Relaxed structures: In0.5Ga0.5P/In0.5Al0.5As0.625P0.375 on GaAs(001)

Each layer is strained to the substrate's lattice, and an alloy is one quasirandom cell.

Bulk In0.5Al0.5As0.625P0.375, strained in its (001) plane (8 Al, 10 As, 8 In and 6 P atoms), relaxed in r2SCAN+rVV10:
32
Lattice="7.9917 0 0 0 7.9917 0 0 0 11.8672" pbc="T T T"
In 7.942 7.96 0.599
Al 4.074 4.036 0.748
In 7.918 4.03 0.657
In 4.037 7.956 0.699
As 2.078 3.998 2.108
As 1.959 0.006 2.226
P 5.913 4.11 2.226
As 6.028 7.886 2.343
In 5.998 2.074 3.745
Al 6.013 5.917 3.748
In 1.985 2.048 3.802
In 1.983 5.95 3.801
P 7.867 5.859 5.201
P 7.968 2.117 5.312
As 4.124 5.975 5.301
As 4.012 2.006 5.422
In 7.943 7.956 6.648
Al 7.913 4.021 6.688
Al 4.038 7.953 6.743
Al 4.069 4.026 6.782
As 1.97 4.108 8.04
P 6.021 4 8.159
As 2.073 7.885 8.159
As 5.914 0.002 8.278
In 1.995 2.043 9.621
Al 6.015 2.076 9.584
Al 6.016 5.922 9.579
Al 1.977 5.95 9.619
P 7.979 5.973 10.899
P 7.876 2.018 11.004
As 4.011 5.868 11.007
As 4.129 2.121 11.124

A superlattice of the two layers (10 Al, 15 As, 12 Ga, 26 In and 33 P atoms), relaxed in r2SCAN:
96
Lattice="7.9917 0 0 0 7.9917 0 0 0 34.8005" pbc="T T T"
Ga 4.016 4.031 0.721
Ga 7.947 4.033 0.658
Ga 4.036 7.945 0.724
In 7.943 7.957 0.658
P 1.974 4.021 1.931
P 5.995 4.083 2.047
P 2.089 7.975 2.026
P 5.895 7.891 2.16
In 2.031 2.037 3.49
In 5.964 2.029 3.529
Ga 5.958 5.949 3.5
In 2.02 5.962 3.526
P 7.871 5.99 4.864
P 0.012 1.99 4.98
P 4.106 5.885 4.969
P 3.988 2.109 5.086
Ga 4.035 4.035 6.436
In 7.957 4.028 6.437
In 7.947 7.948 6.442
In 4.03 7.958 6.432
P 2.107 4.105 7.791
P 5.887 3.998 7.906
P 1.996 7.879 7.906
P 5.986 0.006 8.021
In 2.031 2.031 9.246
Ga 2.036 5.955 9.241
Ga 5.954 2.035 9.268
Ga 5.962 5.965 9.254
P 0.005 5.891 10.5
P 7.885 2.105 10.607
P 3.997 5.991 10.604
P 4.099 1.994 10.713
Ga 7.957 4.035 11.946
Ga 4.025 4.028 11.951
Ga 4.032 7.954 11.969
In 7.967 7.959 11.967
P 1.999 3.994 13.191
P 2.115 0.01 13.321
P 5.987 4.106 13.299
P 5.886 7.878 13.412
In 2.056 2.049 14.798
In 5.955 2.03 14.754
In 2.044 5.951 14.771
Ga 5.951 5.954 14.77
P 7.889 5.979 16.106
P 7.979 2.01 16.225
P 4.105 5.876 16.251
P 4.033 2.113 16.375
Al 4.084 4.033 17.733
In 7.918 4.034 17.709
In 4.035 7.954 17.713
In 7.951 7.953 17.663
As 2.099 4.023 19.116
P 5.899 4.098 19.242
As 1.977 7.981 19.26
As 6.015 7.895 19.368
Al 6.007 5.912 20.75
In 1.996 2.059 20.795
In 5.99 2.077 20.761
In 1.995 5.945 20.829
P 7.863 5.858 22.195
P 7.976 2.12 22.3
As 4.134 5.973 22.312
As 4.008 2.009 22.428
In 7.943 7.958 23.63
Al 7.913 4.02 23.672
Al 4.038 7.954 23.734
Al 4.07 4.026 23.778
As 1.969 4.11 25.019
P 6.024 3.999 25.137
As 2.071 7.884 25.137
As 5.916 0.003 25.256
Al 6.017 2.077 26.549
Al 6.017 5.921 26.544
In 1.998 2.044 26.588
Al 1.976 5.951 26.587
P 7.977 5.971 27.855
P 7.875 2.02 27.958
As 4.011 5.865 27.963
As 4.134 2.122 28.083
In 7.934 7.961 29.406
In 7.919 4.029 29.473
In 4.039 7.954 29.512
Al 4.074 4.036 29.565
As 2.076 3.989 30.917
As 1.953 0.018 31.016
P 5.915 4.117 31.034
As 6.03 7.878 31.154
In 6.006 2.076 32.53
In 1.976 2.041 32.612
Al 6.016 5.914 32.56
In 1.969 5.962 32.571
P 7.883 5.877 33.993
P 7.954 2.112 34.111
As 4.09 5.984 34.065
As 4.027 1.996 34.192
